Relaxed crystal structures

RbF (Fm-3m), relaxed in PBE:
{"group": "Fm-3m", "cell": {"a": 5.745}, "sites": [["Rb", "4a", 0, 0, 0], ["F", "4b", 0.5, 0.5, 0.5]]}

RbF (Pm-3m), relaxed in PBE:
{"group": "Pm-3m", "cell": {"a": 3.456}, "sites": [["Rb", "1a", 0, 0, 0], ["F", "1b", 0.5, 0.5, 0.5]]}

Rb3AlF6 (Fm-3m), relaxed in PBE:
{"group": "Fm-3m", "cell": {"a": 9.03}, "sites": [["Al", "4a", 0, 0, 0], ["Rb", "4b", 0.5, 0.5, 0.5], ["Rb", "8c", 0.25, 0.25, 0.25], ["F", "24e", 0.2039, 0, 0]]}

Rb3YF6 (Fm-3m), relaxed in PBE:
{"group": "Fm-3m", "cell": {"a": 9.71}, "sites": [["Y", "4a", 0, 0, 0], ["Rb", "4b", 0.5, 0.5, 0.5], ["Rb", "8c", 0.25, 0.25, 0.25], ["F", "24e", 0.2242, 0, 0]]}

Rb2MgF4 (I4/mmm), relaxed in PBE:
{"group": "I4/mmm", "cell": {"a": 4.131, "c": 14.037}, "sites": [["Mg", "2a", 0, 0, 0], ["Rb", "4e", 0, 0, 0.3521], ["F", "4c", 0, 0.5, 0], ["F", "4e", 0, 0, 0.1441]]}

Rb2BeF4 (Fd-3m), relaxed in PBE:
{"group": "Fd-3m", "origin": 2, "cell": {"a": 9.917}, "sites": [["Be", "8a", 0.125, 0.125, 0.125], ["Rb", "16d", 0.5, 0.5, 0.5], ["F", "32e", 0.2182, 0.2182, 0.2182]]}

Rb2BeF4 (P-3m1), relaxed in PBE:
{"group": "P-3m1", "cell": {"a": 5.979, "c": 8.658}, "sites": [["Rb", "1a", 0, 0, 0], ["Rb", "1b", 0, 0, 0.5], ["Rb", "2d", "1/3", "2/3", 0.7678], ["Be", "2d", "1/3", "2/3", 0.2848], ["F", "2d", "1/3", "2/3", 0.4634], ["F", "6i", 0.1901, 0.8099, 0.2221]]}

Rb3ScF6 (Fm-3m), relaxed in PBE:
{"group": "Fm-3m", "cell": {"a": 9.406}, "sites": [["Sc", "4a", 0, 0, 0], ["Rb", "4b", 0.5, 0.5, 0.5], ["Rb", "8c", 0.25, 0.25, 0.25], ["F", "24e", 0.216, 0, 0]]}

Rb2AlF5 (P4/mmm), relaxed in PBE:
{"group": "P4/mmm", "cell": {"a": 6.328, "c": 3.825}, "sites": [["Al", "1a", 0, 0, 0], ["F", "1b", 0, 0, 0.5], ["F", "4j", 0.2024, 0.2024, 0], ["Rb", "2e", 0, 0.5, 0.5]]}

Rb3BF6 (Fm-3m), relaxed in PBE:
{"group": "Fm-3m", "cell": {"a": 8.677}, "sites": [["B", "4a", 0, 0, 0], ["Rb", "4b", 0.5, 0.5, 0.5], ["Rb", "8c", 0.25, 0.25, 0.25], ["F", "24e", 0.1906, 0, 0]]}

RbLiF2 (Fd-3m), relaxed in PBE:
{"group": "Fd-3m", "origin": 2, "cell": {"a": 8.257}, "sites": [["Li", "8a", 0.125, 0.125, 0.125], ["Rb", "8b", 0.375, 0.375, 0.375], ["F", "16c", 0, 0, 0]]}

Rb3Mg2F7 (I4/mmm), relaxed in PBE:
{"group": "I4/mmm", "cell": {"a": 4.132, "c": 22.292}, "sites": [["Rb", "2b", 0, 0, 0.5], ["Rb", "4e", 0, 0, 0.3143], ["Mg", "4e", 0, 0, 0.0927], ["F", "2a", 0, 0, 0], ["F", "8g", 0, 0.5, 0.0928], ["F", "4e", 0, 0, 0.1834]]}

Rb3BeF5 (P-43m), relaxed in PBE:
{"group": "P-43m", "cell": {"a": 5.677}, "sites": [["F", "1a", 0, 0, 0], ["Rb", "3d", 0.5, 0, 0], ["Be", "1b", 0.5, 0.5, 0.5], ["F", "4e", 0.3396, 0.3396, 0.3396]]}
